Relaxed crystal structures

ThPt2Ge2 (P4/nmm), relaxed in r2SCAN:
{"group": "P4/nmm", "origin": 2, "cell": {"a": 4.373, "c": 9.961}, "sites": [["Th", "2c", 0.25, 0.25, 0.2458], ["Pt", "2a", 0.75, 0.25, 0], ["Pt", "2c", 0.25, 0.25, 0.6217], ["Ge", "2b", 0.75, 0.25, 0.5], ["Ge", "2c", 0.25, 0.25, 0.8682]]}

UPt2Ge2 (P4/nmm), relaxed in r2SCAN:
{"group": "P4/nmm", "origin": 2, "cell": {"a": 4.388, "c": 9.754}, "sites": [["U", "2c", 0.25, 0.25, 0.2507], ["Pt", "2a", 0.75, 0.25, 0], ["Pt", "2c", 0.25, 0.25, 0.6202], ["Ge", "2b", 0.75, 0.25, 0.5], ["Ge", "2c", 0.25, 0.25, 0.8694]]}

UPt2Si2 (P4/nmm), relaxed in PBEsol:
{"group": "P4/nmm", "origin": 2, "cell": {"a": 4.169, "c": 9.719}, "sites": [["U", "2c", 0.25, 0.25, 0.2532], ["Pt", "2a", 0.75, 0.25, 0], ["Pt", "2c", 0.25, 0.25, 0.6223], ["Si", "2b", 0.75, 0.25, 0.5], ["Si", "2c", 0.25, 0.25, 0.8658]]}

NpPt2Ge2 (P4/nmm), relaxed in r2SCAN:
{"group": "P4/nmm", "origin": 2, "cell": {"a": 4.377, "c": 9.826}, "sites": [["Np", "2c", 0.25, 0.25, 0.2539], ["Pt", "2a", 0.75, 0.25, 0], ["Pt", "2c", 0.25, 0.25, 0.6217], ["Ge", "2b", 0.75, 0.25, 0.5], ["Ge", "2c", 0.25, 0.25, 0.8702]]}

NpPt2Ge2 (P21/c), relaxed in r2SCAN:
{"group": "P2_1/c", "cell": {"a": 9.721, "b": 4.423, "c": 8.806, "beta": 88.93}, "sites": [["Np", "4e", 0.2568, 0.257, 0.1296], ["Pt", "4e", -0.0005, 0.3247, 0.3585], ["Pt", "4e", 0.6235, 0.2563, 0.1238], ["Ge", "4e", 0.5, 0.2581, 0.376], ["Ge", "4e", 0.8778, 0.3119, 0.1075]]}

ThPt2Ge2 (P21/c), no spin, relaxed in r2SCAN:
{"group": "P2_1/c", "cell": {"a": 9.873, "b": 4.407, "c": 8.775, "beta": 89.26}, "sites": [["Th", "4e", 0.2477, 0.2551, 0.1292], ["Pt", "4e", -0.0017, 0.3158, 0.361], ["Pt", "4e", 0.6215, 0.2552, 0.1244], ["Ge", "4e", 0.4995, 0.2574, 0.3757], ["Ge", "4e", 0.8724, 0.3006, 0.1111]]}

NpPd2Ge2 (I4/mmm), relaxed in r2SCAN:
{"group": "I4/mmm", "cell": {"a": 4.289, "c": 10.181}, "sites": [["Np", "2a", 0, 0, 0], ["Pd", "4d", 0, 0.5, 0.25], ["Ge", "4e", 0, 0, 0.3797]]}

NpPt2Ge2 (Cmce), relaxed in r2SCAN:
{"group": "Cmce", "cell": {"a": 6.328, "b": 6.086, "c": 19.644}, "sites": [["Np", "8f", 0, 0.2386, 0.1267], ["Pt", "8d", 0.2275, 0, 0], ["Pt", "8f", 0, 0.2611, 0.8108], ["Ge", "8e", 0.25, 0.4885, 0.25], ["Ge", "8f", 0, 0.2281, 0.4357]]}

NpPt2Ge2 (Fmmm), relaxed in r2SCAN:
{"group": "Fmmm", "cell": {"a": 5.638, "b": 6.846, "c": 9.88}, "sites": [["Np", "4a", 0, 0, 0], ["Pt", "8f", 0.25, 0.25, 0.25], ["Ge", "8i", 0, 0, 0.3737]]}

YPt2Ge2 (Fmmm), no spin, relaxed in r2SCAN:
{"group": "Fmmm", "cell": {"a": 5.587, "b": 6.904, "c": 9.684}, "sites": [["Y", "4a", 0, 0, 0], ["Pt", "8f", 0.25, 0.25, 0.25], ["Ge", "8i", 0, 0, 0.3728]]}
